Relaxed structures from a DFT study of a Si vacancy near the interface of SiO2 on Si0.75Ge0.25(001) strained to Si

They can include metastable forms and reference structures, such as a clean host or a free molecule. Learned potentials proposed many of the starting structures, and made any amorphous part.

A periodic cell (Ge20H6O69Si112, charge -2), relaxed in r2SCAN:
207
Lattice="10.8886 0 0 0 10.8886 0 0.5327 0.1803 30.2467" pbc="T T T"
O 2.934 7.909 0.02
O 8.371 2.622 0.29
Si 1.684 6.964 0.571
H 2.817 1.107 0.681
Si 4.354 4.077 0.727
Si 7.251 1.509 0.814
Si 9.578 3.626 0.813
Si 7.596 7.346 0.752
Si 3.797 9.1 0.819
Si 9.271 9.101 0.779
Si 1.486 0.737 1.19
Si 2.843 5.4 1.944
Si 8.491 5.473 1.938
Si 0.278 8.246 1.925
Si 5.693 8.153 1.931
Si 5.647 2.686 2.094
Si 8.366 10.833 2.129
Si 0.239 2.5 2.181
Si 2.06 9.779 2.607
Si 4.086 1.263 3.241
Si 7.048 4.142 3.322
Si 4.29 6.789 3.265
Si 9.825 6.858 3.332
Si 1.563 4.037 3.384
Si 6.901 9.545 3.417
Si 9.71 1.259 3.553
Si 2.983 8.385 4.449
Ge 5.547 0.094 4.738
Si 2.971 2.723 4.72
Si 8.379 2.788 4.73
Ge 5.609 5.44 4.722
Si 8.388 8.216 4.695
Ge 0.336 10.691 4.655
Ge 0.212 5.458 4.752
Ge 1.622 7.001 5.989
Ge 1.516 1.384 6.092
Ge 6.989 1.451 6.133
Si 4.235 4.108 6.136
Si 9.708 4.106 6.149
Ge 7.008 6.867 6.107
Si 4.221 9.564 6.098
Si 9.705 9.575 6.122
Si 2.92 5.558 7.449
Si 0.182 2.761 7.512
Si 5.603 2.794 7.521
Si 8.35 5.465 7.501
Si 0.168 8.219 7.468
Si 5.598 8.237 7.482
Si 2.881 10.917 7.489
Si 8.355 10.93 7.498
Si 4.223 1.422 8.833
Si 1.56 4.151 8.814
Si 9.71 6.847 8.832
Si 6.967 9.589 8.848
Si 9.684 1.418 8.882
Si 6.995 4.12 8.88
Si 4.25 6.886 8.873
Si 1.529 9.553 8.853
Si 2.92 2.808 10.21
Ge 11.048 5.451 10.231
Si 8.342 8.213 10.175
Ge 5.558 10.947 10.236
Si 8.343 2.782 10.272
Ge 5.607 5.48 10.258
Si 2.892 8.245 10.252
Ge 11.04 10.901 10.26
Ge 1.574 1.429 11.634
Si 9.635 9.519 11.615
Ge 6.922 1.451 11.68
Si 4.249 4.113 11.664
Si 9.699 4.112 11.674
Ge 1.548 6.835 11.652
Ge 7.015 6.882 11.656
Si 4.2 9.616 11.662
Si 11.077 2.761 13.02
Si 10.966 8.15 12.989
Si 5.589 8.277 12.973
Si 8.259 10.859 12.967
Si 5.557 2.819 13.14
Si 2.943 5.469 13.051
Si 8.366 5.478 13.064
Si 2.889 10.96 13.108
Si 9.644 1.329 14.227
Si 1.446 9.486 14.294
Si 1.587 4.091 14.397
Si 4.298 6.928 14.353
Si 6.907 9.565 14.414
Si 7.003 4.176 14.471
Si 9.669 6.844 14.48
Si 4.202 1.463 14.557
Si 10.913 10.786 15.575
Si 8.396 2.688 15.67
Si 2.826 8.201 15.68
Ge 11.113 5.449 15.794
Ge 5.787 5.766 15.83
Si 8.279 8.245 15.803
Ge 5.602 10.953 15.894
Si 3.029 3.002 15.961
O 1.069 0.901 16.35
Si 10.083 3.664 16.96
Si 7.323 1.205 17.13
Si 4.224 4.636 17.079
Si 1.833 6.613 17.1
Si 3.978 9.645 17.086
Si 9.426 9.788 17.077
Si 0.795 2.044 17.462
O 2.307 2.659 17.465
Ge 6.941 7.211 17.513
O 3.05 5.653 17.646
O 8.389 10.947 17.647
H 3.052 10.57 17.798
H 9.636 4.044 18.314
O 6.836 2.068 18.436
O 5.037 4.034 18.364
O 1.115 7.247 18.423
O 10.009 9.01 18.411
Si 5.337 8.593 18.622
O 11.151 1.272 18.793
Si 6.342 3.452 19.109
O 7.564 4.524 19.194
O 9.6 6.468 19.216
Si 10.649 7.716 19.157
Si 8.017 6.083 19.412
O 5.924 9.89 19.476
O 4.748 7.573 19.785
Si 10.901 1.297 20.385
O 5.868 3.13 20.608
O 11.076 8.186 20.648
O 9.326 1.256 20.828
O 0.678 2.666 20.892
O 4.629 0.833 21.033
O 7.768 6.383 21.012
Si 5.624 10.451 20.968
O 0.684 10.83 20.991
O 3.272 3.045 21.214
Si 4.563 7.706 21.394
Si 4.719 2.396 21.462
Si 10.92 9.476 21.607
O 7.02 10.95 21.586
O 1.584 5.016 21.657
Si 1.797 3.397 21.79
O 3.041 7.308 21.767
O 4.927 9.24 21.802
O 9.327 9.725 21.813
Si 8.575 0.269 21.89
O 5.527 6.71 22.217
Si 7.03 6.165 22.449
Si 2.315 6.119 22.593
O 7.011 4.597 22.894
O 5.2 2.593 22.997
O 0.733 9.202 23.024
O 1.556 2.824 23.274
O 8.693 0.852 23.383
O 3.451 5.28 23.383
O 1.295 6.741 23.674
O 7.693 7.026 23.654
Si 6.215 3.538 23.846
H 2.02 3.191 24.036
Si 0.631 8.115 24.217
O 9.988 7.816 24.564
O 7.197 2.562 24.672
Si 8.017 1.168 24.815
O 5.359 4.409 24.907
Si 3.894 5.082 24.919
Si 8.546 7.285 25.017
O 7.052 10.825 25.282
O 2.781 4.052 25.499
O 1.372 8.681 25.51
O 3.92 6.51 25.648
O 9.233 1.375 25.85
O 8.692 5.87 25.8
O 5.381 8.727 25.945
O 7.91 8.428 25.986
H 2.912 10.595 26.076
O 0.687 2.647 26.279
Si 6.755 9.549 26.265
Si 4.472 7.606 26.713
Si 2.165 9.484 26.678
Si 1.948 3.521 26.79
Si 10.121 2.228 26.896
O 9.328 3.617 27.177
Si 8.898 5.182 27.262
O 3.207 8.405 27.323
O 1.482 4.827 27.595
O 2.936 2.595 27.657
O 5.139 4.095 27.714
O 5.332 6.775 27.804
O 1.122 10.066 27.754
O 6.635 10.127 27.777
O 7.491 5.268 28.028
O 10.069 6.012 28.032
O 10.397 1.264 28.162
O 5.173 1.431 28.192
Si 4.365 2.815 28.387
Si 5.925 5.371 28.379
Si 0.534 5.448 28.753
Si 5.965 0.203 28.925
Si 11.137 10.872 28.863
O 1.4 6.577 29.49
O 10.04 9.847 29.467
H 7.805 7.318 29.562
O 10.965 4.255 29.727
O 7.169 0.888 29.753
O 4.922 10.259 29.837
O 4.109 3.239 29.919
O 5.743 5.287 29.98
O 1.187 0.49 30.056

A periodic cell (Ge20H6O69Si112, charge -1, net moment 1 μB), relaxed in r2SCAN:
207
Lattice="10.8886 0 0 0 10.8886 0 0.5327 0.1803 30.2467" pbc="T T T"
O 2.842 8.059 0.089
O 8.38 2.634 0.29
Si 1.642 7.036 0.607
Si 3.926 9.182 0.646
H 2.852 0.835 0.686
Si 4.336 4.077 0.703
Si 7.543 7.32 0.739
Si 7.233 1.543 0.791
Si 9.593 3.625 0.814
Si 9.187 9.096 0.752
Si 1.519 0.603 1.267
Si 2.808 5.417 1.908
Si 8.437 5.445 1.937
Si 5.663 8.154 1.939
Si 0.123 8.208 1.97
Si 5.621 2.705 2.087
Si 8.31 10.838 2.102
Si 0.275 2.478 2.157
Si 1.51 9.805 3.05
Si 4.036 1.305 3.215
Si 6.987 4.159 3.323
Si 4.212 6.823 3.251
Si 1.535 4.059 3.372
Si 9.72 6.812 3.358
Si 6.854 9.57 3.414
Si 9.639 1.327 3.487
Si 2.895 8.372 4.491
Ge 5.482 0.116 4.716
Si 2.972 2.772 4.706
Si 8.321 2.815 4.732
Ge 5.554 5.479 4.711
Si 8.317 8.208 4.692
Ge 0.167 5.447 4.753
Ge 0.163 10.846 4.767
Ge 1.584 6.96 6.015
Ge 1.546 1.434 6.105
Ge 6.952 1.441 6.12
Si 4.218 4.129 6.149
Ge 6.963 6.866 6.121
Si 9.651 9.517 6.143
Si 4.185 9.57 6.088
Si 9.677 4.098 6.155
Si 8.328 0.046 7.496
Si 0.152 2.759 7.521
Si 5.589 2.798 7.518
Si 2.899 5.549 7.474
Si 8.324 5.464 7.504
Si 0.153 8.2 7.487
Si 5.557 8.239 7.482
Si 2.864 10.917 7.498
Si 4.211 1.427 8.835
Si 1.54 4.142 8.828
Si 9.683 6.837 8.843
Si 6.942 9.583 8.844
Si 9.663 1.411 8.888
Si 6.975 4.118 8.885
Si 4.225 6.89 8.885
Si 1.505 9.558 8.861
Ge 5.549 0.063 10.236
Si 2.905 2.802 10.22
Ge 11.029 5.446 10.238
Si 8.32 8.211 10.18
Si 8.327 2.783 10.275
Ge 5.59 5.482 10.262
Si 2.872 8.25 10.259
Ge 11.02 10.901 10.27
Ge 1.561 1.425 11.641
Si 9.618 9.514 11.621
Ge 6.912 1.452 11.683
Si 4.237 4.112 11.669
Si 9.684 4.107 11.681
Ge 1.535 6.833 11.653
Ge 7.001 6.877 11.663
Si 4.191 9.615 11.662
Si 11.067 2.76 13.026
Si 10.957 8.145 12.991
Si 5.58 8.277 12.976
Si 8.247 10.861 12.97
Si 5.552 2.821 13.142
Si 2.932 5.472 13.053
Si 8.357 5.475 13.07
Si 2.882 10.957 13.109
Si 9.634 1.328 14.231
Si 1.443 9.479 14.295
Si 1.579 4.093 14.397
Si 4.292 6.928 14.356
Si 6.9 9.564 14.416
Si 6.998 4.176 14.479
Si 9.665 6.84 14.484
Si 4.2 1.461 14.553
Si 10.914 10.787 15.575
Si 8.394 2.689 15.679
Si 2.828 8.203 15.686
Ge 11.109 5.447 15.802
Ge 5.787 5.773 15.832
Si 8.283 8.249 15.8
Si 3.036 3.007 15.948
Ge 5.598 10.954 15.894
O 1.079 0.911 16.323
Si 10.09 3.654 16.97
Si 7.319 1.203 17.134
Si 4.226 4.638 17.077
Si 1.833 6.615 17.103
Si 3.982 9.647 17.096
Si 9.43 9.79 17.081
Si 0.815 2.038 17.456
O 2.322 2.66 17.45
Ge 6.951 7.213 17.506
O 3.048 5.65 17.642
O 8.389 10.947 17.642
H 3.051 10.574 17.8
H 9.65 4.03 18.325
O 6.825 2.057 18.438
O 5.035 4.026 18.355
O 1.122 7.255 18.422
O 10.01 9.009 18.411
Si 5.359 8.601 18.625
O 11.205 1.252 18.786
Si 6.34 3.448 19.106
O 7.567 4.517 19.162
O 9.611 6.461 19.193
Si 10.653 7.715 19.158
Si 8.03 6.07 19.393
O 5.963 9.888 19.479
O 4.776 7.573 19.78
Si 10.937 1.279 20.377
O 5.873 3.143 20.608
O 11.073 8.177 20.651
O 9.352 1.232 20.773
O 0.7 2.649 20.9
O 4.665 0.827 21.028
O 7.786 6.359 20.992
Si 5.663 10.449 20.975
O 0.711 10.815 20.997
O 3.289 3.023 21.24
Si 4.595 7.703 21.39
Si 4.742 2.386 21.471
Si 10.941 9.465 21.619
O 7.053 10.952 21.603
O 1.61 5.006 21.668
Si 1.812 3.385 21.804
O 3.074 7.296 21.758
O 4.962 9.234 21.801
O 9.354 9.731 21.843
Si 8.615 0.282 21.876
O 5.559 6.704 22.209
Si 7.056 6.142 22.431
Si 2.364 6.104 22.592
O 7.029 4.579 22.886
O 5.24 2.567 23.004
O 0.762 9.175 23.03
O 8.781 0.937 23.338
O 1.56 2.826 23.293
O 3.506 5.259 23.369
O 7.735 6.995 23.631
O 1.381 6.731 23.704
Si 6.247 3.522 23.848
H 2.02 3.209 24.048
Si 0.675 8.09 24.224
O 10.043 7.733 24.556
O 7.244 2.565 24.682
Si 8.091 1.185 24.775
O 5.387 4.382 24.918
Si 3.941 5.093 24.91
Si 8.588 7.235 24.992
O 7.143 10.795 25.146
O 2.795 4.118 25.525
O 1.373 8.685 25.533
O 4.013 6.54 25.606
O 8.69 5.826 25.799
O 9.277 1.367 25.86
O 7.963 8.399 25.941
O 5.437 8.777 25.956
H 2.905 10.608 26.099
Si 6.85 9.562 26.175
O 0.701 2.706 26.304
Si 4.531 7.633 26.687
Si 2.184 9.476 26.692
Si 1.971 3.568 26.808
Si 10.154 2.223 26.916
O 9.332 3.593 27.229
Si 8.907 5.16 27.267
O 3.25 8.4 27.307
O 2.953 2.606 27.648
O 5.14 4.123 27.711
O 1.54 4.863 27.661
O 6.836 10.234 27.652
O 5.373 6.803 27.799
O 1.168 10.026 27.817
O 10.08 6.012 28.017
O 5.219 1.452 28.107
O 7.51 5.262 28.056
O 10.471 1.255 28.18
Si 4.391 2.818 28.356
Si 5.938 5.389 28.372
Si 6.079 0.242 28.779
Si 0.541 5.494 28.769
Si 11.151 10.835 28.894
O 1.345 6.662 29.531
O 10.006 9.825 29.45
H 7.727 7.297 29.558
O 5.074 10.147 29.581
O 7.188 0.945 29.71
O 10.978 4.307 29.757
O 4.144 3.182 29.911
O 5.714 5.306 29.973
O 1.147 0.376 30.169

A periodic cell (Ge20H6O69Si112), relaxed in r2SCAN:
207
Lattice="10.8886 0 0 0 10.8886 0 0.5327 0.1803 30.2467" pbc="T T T"
O 8.371 2.644 0.243
O 2.821 8.138 0.202
H 2.784 1.345 0.633
Si 7.215 1.557 0.704
Si 4.288 4.165 0.662
Si 7.582 7.316 0.702
Si 9.557 3.65 0.797
Si 1.602 7.176 0.762
Si 9.204 9.113 0.786
Si 3.961 9.199 0.782
Si 1.5 0.805 1.125
Si 2.77 5.443 1.941
Si 8.416 5.433 1.912
Si 5.699 8.076 1.904
Si 5.605 2.715 1.986
Si 0.177 2.47 2.141
Si 8.217 10.835 2.053
Si 0.075 8.42 2.247
Si 2.826 10.317 2.587
Si 4.261 6.766 3.247
Si 4.226 1.266 3.322
Si 1.521 3.996 3.341
Si 7.001 4.083 3.295
Si 9.62 1.199 3.433
Si 9.709 6.765 3.36
Si 6.871 9.48 3.4
Si 3.016 8.448 4.411
Ge 0.096 10.461 4.485
Si 2.895 2.645 4.686
Si 8.359 2.728 4.716
Ge 0.184 5.402 4.733
Ge 5.551 5.363 4.707
Si 8.275 8.088 4.704
Ge 5.603 10.898 4.802
Ge 1.483 1.154 5.94
Ge 1.618 6.964 5.924
Si 4.197 4.007 6.111
Si 9.709 4.022 6.126
Ge 6.942 6.74 6.129
Si 9.616 9.396 6.118
Si 4.247 9.487 6.127
Ge 7.011 1.408 6.152
Si 0.16 2.596 7.422
Si 2.894 5.482 7.404
Si 5.579 2.72 7.515
Si 8.34 5.362 7.492
Si 0.158 8.115 7.453
Si 5.58 8.127 7.505
Si 2.859 10.822 7.464
Si 8.349 10.854 7.493
Si 1.544 4.024 8.74
Si 4.2 1.337 8.81
Si 9.699 6.744 8.817
Si 1.507 9.465 8.836
Si 6.963 9.49 8.837
Si 9.685 1.322 8.871
Si 6.978 4.034 8.873
Si 4.22 6.782 8.868
Si 2.908 2.727 10.186
Ge 11.038 5.328 10.187
Si 8.343 8.121 10.166
Si 2.868 8.151 10.235
Ge 5.546 10.86 10.21
Si 8.331 2.691 10.254
Ge 5.596 5.397 10.252
Ge 11.036 10.815 10.255
Ge 1.566 1.353 11.619
Si 4.237 4.029 11.648
Ge 1.531 6.73 11.621
Ge 7.005 6.802 11.647
Si 9.628 9.433 11.606
Si 4.188 9.524 11.638
Ge 6.908 1.364 11.659
Si 9.684 4.022 11.655
Si 8.246 10.777 12.949
Si 11.067 2.683 13.006
Si 2.935 5.391 13.034
Si 8.36 5.398 13.049
Si 10.963 8.058 12.968
Si 5.581 8.2 12.961
Si 5.552 2.74 13.121
Si 2.886 10.879 13.085
Si 9.629 1.253 14.207
Si 4.289 6.852 14.341
Si 1.445 9.402 14.275
Si 1.576 4.021 14.379
Si 6.897 9.492 14.402
Si 4.199 1.386 14.535
Si 6.994 4.105 14.458
Si 9.662 6.768 14.466
Si 10.909 10.714 15.553
Si 8.391 2.619 15.653
Si 2.83 8.133 15.674
Ge 11.111 5.382 15.781
Ge 5.787 5.705 15.82
Si 8.277 8.176 15.785
Si 3.032 2.936 15.932
Ge 5.599 10.888 15.881
O 1.063 0.846 16.304
Si 10.08 3.596 16.941
Si 7.319 1.145 17.124
Si 4.223 4.568 17.064
Si 1.828 6.549 17.097
Si 3.978 9.586 17.081
Si 9.425 9.722 17.061
Si 0.798 1.978 17.435
O 2.311 2.591 17.428
Ge 6.944 7.155 17.501
O 3.044 5.581 17.624
O 8.387 10.883 17.618
H 3.038 10.52 17.762
O 5.039 3.962 18.338
H 9.625 3.979 18.29
O 6.838 2.008 18.427
O 1.112 7.185 18.415
O 10.008 8.944 18.385
Si 5.357 8.56 18.623
O 11.166 1.214 18.766
Si 6.342 3.395 19.101
O 7.564 4.47 19.167
O 9.6 6.409 19.201
Si 10.646 7.659 19.152
Si 8.02 6.023 19.405
O 5.957 9.854 19.466
O 4.779 7.534 19.779
Si 10.92 1.252 20.362
O 5.868 3.101 20.602
O 11.057 8.146 20.64
O 9.343 1.217 20.789
O 0.701 2.618 20.87
O 4.653 0.798 21.011
O 7.764 6.329 20.999
Si 5.655 10.422 20.962
O 0.7 10.784 20.966
O 3.28 2.996 21.239
Si 4.58 7.682 21.387
Si 4.731 2.352 21.465
O 1.597 4.986 21.614
Si 10.93 9.442 21.598
O 7.043 10.925 21.597
O 3.051 7.287 21.737
Si 1.797 3.367 21.78
O 4.948 9.214 21.789
O 9.348 9.715 21.847
Si 8.601 0.264 21.887
O 5.54 6.696 22.226
Si 7.035 6.128 22.443
Si 2.325 6.089 22.548
O 6.995 4.567 22.897
O 5.228 2.533 22.998
O 0.764 9.164 23.006
O 1.521 2.837 23.278
O 3.466 5.252 23.338
O 8.748 0.912 23.357
O 1.315 6.697 23.648
O 7.719 6.972 23.652
Si 6.207 3.507 23.849
H 1.949 3.247 24.037
Si 0.655 8.072 24.188
O 10.015 7.776 24.552
O 7.216 2.573 24.696
Si 8.087 1.211 24.797
O 5.32 4.359 24.907
Si 3.902 5.123 24.878
Si 8.576 7.249 25.003
O 7.156 10.832 25.238
O 2.715 4.235 25.541
O 1.393 8.632 25.492
O 4.006 6.577 25.553
O 8.729 5.854 25.832
O 9.289 1.448 25.858
O 5.413 8.792 25.892
O 7.934 8.4 25.966
H 2.878 10.61 26.026
Si 6.815 9.562 26.194
O 0.658 2.858 26.394
Si 4.513 7.659 26.641
Si 2.172 9.475 26.628
Si 1.95 3.703 26.859
Si 10.126 2.288 26.955
O 9.278 3.628 27.321
Si 8.918 5.213 27.311
O 3.248 8.434 27.291
O 2.951 2.696 27.622
O 5.205 4.144 27.696
O 1.127 10.03 27.728
O 6.689 10.158 27.707
O 1.61 4.995 27.781
O 5.347 6.835 27.766
O 5.158 1.464 28.121
O 7.521 5.367 28.093
O 10.095 6.057 28.075
O 10.455 1.266 28.184
Si 4.391 2.873 28.319
Si 5.941 5.446 28.357
Si 6.01 0.257 28.802
Si 11.175 10.842 28.842
Si 0.554 5.592 28.861
H 7.786 7.327 29.515
O 10.092 9.825 29.498
O 7.206 0.976 29.613
O 1.239 6.79 29.725
O 11.011 4.353 29.801
O 5.021 10.299 29.773
O 4.122 3.288 29.861
O 1.272 0.387 30.049
O 5.695 5.384 29.965

A periodic cell (Ge20H6O69Si112, charge +1, net moment 1 μB), relaxed in r2SCAN:
207
Lattice="10.8886 0 0 0 10.8886 0 0.5327 0.1803 30.2467" pbc="T T T"
O 2.841 8.096 0.163
O 8.342 2.629 0.255
H 2.74 1.234 0.541
Si 4.307 4.09 0.644
Si 1.652 7.041 0.607
Si 7.228 1.501 0.724
Si 7.487 7.306 0.679
Si 9.152 9.069 0.679
Si 9.524 3.66 0.762
Si 3.888 9.195 0.806
Si 1.435 0.798 1.074
Si 2.818 5.409 1.908
Si 8.362 5.429 1.899
Si 0.048 8.171 1.924
Si 5.572 2.627 1.994
Si 5.665 8.118 1.952
Si 0.186 2.518 2.11
Si 8.299 10.798 2.059
Si 2.586 10.27 2.666
Si 1.541 4.015 3.329
Si 6.97 4.049 3.278
Si 4.25 6.762 3.25
Si 9.703 6.753 3.33
Si 4.137 1.218 3.352
Si 9.684 1.224 3.42
Si 6.898 9.505 3.408
Si 2.967 8.373 4.486
Si 2.927 2.712 4.713
Si 8.362 2.734 4.715
Ge 0.185 5.409 4.717
Ge 5.596 5.401 4.716
Si 8.344 8.143 4.69
Ge 0.247 10.774 4.72
Ge 5.59 10.898 4.798
Ge 1.593 6.939 5.973
Ge 1.562 1.35 6.119
Ge 7.01 1.411 6.144
Si 9.706 4.049 6.122
Si 4.243 4.058 6.125
Ge 6.992 6.8 6.118
Si 9.708 9.448 6.106
Si 4.23 9.507 6.132
Si 2.916 5.5 7.437
Si 0.148 2.709 7.521
Si 5.607 2.746 7.527
Si 8.355 5.402 7.5
Si 0.179 8.145 7.489
Si 5.594 8.157 7.505
Si 2.902 10.862 7.526
Si 8.379 10.884 7.489
Si 4.245 1.374 8.849
Si 1.567 4.088 8.806
Si 9.711 6.774 8.838
Si 6.987 9.519 8.835
Si 9.689 1.354 8.896
Si 7.001 4.065 8.882
Si 4.244 6.815 8.88
Si 1.529 9.498 8.864
Si 2.929 2.755 10.219
Ge 11.055 5.387 10.235
Si 8.352 8.148 10.182
Ge 5.589 10.892 10.235
Si 8.341 2.726 10.283
Ge 5.615 5.424 10.268
Si 2.894 8.181 10.259
Ge 11.05 10.846 10.277
Ge 1.583 1.379 11.64
Si 9.64 9.461 11.619
Ge 6.93 1.397 11.691
Si 4.258 4.059 11.671
Si 9.705 4.053 11.678
Ge 1.556 6.773 11.657
Ge 7.022 6.826 11.664
Si 4.218 9.553 11.653
Si 11.085 2.709 13.028
Si 10.975 8.092 12.99
Si 5.599 8.223 12.98
Si 8.265 10.803 12.972
Si 5.566 2.768 13.147
Si 2.953 5.417 13.058
Si 8.376 5.424 13.071
Si 2.907 10.905 13.101
Si 9.648 1.278 14.225
Si 1.462 9.43 14.288
Si 1.594 4.042 14.4
Si 4.308 6.874 14.359
Si 6.916 9.513 14.419
Si 7.011 4.129 14.478
Si 9.679 6.794 14.485
Si 4.214 1.41 14.555
Si 10.928 10.739 15.571
Si 8.409 2.641 15.671
Si 2.841 8.153 15.682
Ge 11.124 5.402 15.797
Ge 5.801 5.724 15.836
Si 8.292 8.198 15.803
Ge 5.613 10.906 15.893
Si 3.042 2.951 15.96
O 1.083 0.88 16.303
Si 10.095 3.617 16.962
Si 7.332 1.161 17.134
Si 4.236 4.587 17.082
Si 1.842 6.57 17.108
Si 3.986 9.606 17.084
Si 9.444 9.743 17.081
Si 0.808 1.993 17.454
O 2.321 2.609 17.453
Ge 6.957 7.171 17.513
O 3.058 5.603 17.631
O 8.4 10.9 17.627
H 3.046 10.542 17.762
H 9.637 4.004 18.307
O 6.846 2.024 18.429
O 5.054 3.985 18.352
O 1.125 7.207 18.421
O 10.023 8.961 18.401
Si 5.353 8.566 18.623
O 11.155 1.2 18.758
Si 6.356 3.409 19.113
O 7.579 4.482 19.171
O 9.614 6.423 19.201
Si 10.66 7.673 19.165
Si 8.035 6.034 19.41
O 5.944 9.865 19.459
O 4.765 7.539 19.768
Si 10.916 1.254 20.36
O 5.883 3.1 20.608
O 11.076 8.152 20.65
O 9.343 1.223 20.802
O 0.701 2.633 20.827
O 4.645 0.804 21.014
O 7.77 6.346 20.996
Si 5.643 10.426 20.959
O 0.703 10.795 20.972
O 3.284 3.016 21.202
Si 4.569 7.682 21.379
Si 4.726 2.362 21.456
O 1.591 4.992 21.6
Si 10.936 9.451 21.604
O 7.038 10.922 21.58
Si 1.798 3.372 21.745
O 3.041 7.293 21.734
O 4.943 9.211 21.782
O 9.348 9.709 21.831
Si 8.593 0.252 21.88
O 5.528 6.682 22.203
Si 7.028 6.134 22.433
Si 2.313 6.093 22.541
O 7.008 4.572 22.888
O 5.205 2.556 22.994
O 0.759 9.177 23.019
O 1.523 2.815 23.233
O 3.455 5.261 23.335
O 8.711 0.867 23.367
O 1.295 6.697 23.637
O 7.694 6.997 23.637
Si 6.208 3.515 23.834
H 1.99 3.187 23.989
Si 0.643 8.07 24.186
O 10 7.787 24.55
O 7.194 2.557 24.684
Si 8.03 1.175 24.792
O 5.34 4.384 24.895
Si 3.892 5.088 24.867
Si 8.556 7.259 24.984
O 7.08 10.816 25.26
O 2.747 4.111 25.484
O 1.384 8.608 25.501
O 3.936 6.516 25.606
O 8.701 5.848 25.79
O 9.23 1.386 25.859
O 5.385 8.729 25.901
O 7.915 8.396 25.968
H 2.881 10.583 26.042
Si 6.771 9.528 26.203
O 0.667 2.708 26.295
Si 2.166 9.448 26.634
Si 4.48 7.609 26.662
Si 1.943 3.57 26.769
Si 10.115 2.242 26.894
O 9.323 3.619 27.245
Si 8.909 5.19 27.252
O 3.23 8.408 27.318
O 2.94 2.607 27.599
O 5.176 4.099 27.685
O 1.538 4.857 27.659
O 1.117 10.014 27.734
O 6.631 10.097 27.735
O 5.327 6.787 27.787
O 10.081 6.04 28.025
O 7.515 5.306 28.053
O 10.425 1.262 28.164
O 5.171 1.438 28.151
Si 4.367 2.829 28.308
Si 5.939 5.389 28.336
Si 0.547 5.513 28.748
Si 5.995 0.217 28.829
Si 11.109 10.819 28.799
O 9.982 9.807 29.398
O 1.37 6.672 29.532
H 7.668 7.287 29.503
O 7.213 0.893 29.653
O 4.078 3.255 29.85
O 10.974 4.342 29.764
O 4.982 10.315 29.837
O 5.731 5.297 29.955
O 1.135 0.337 30.077
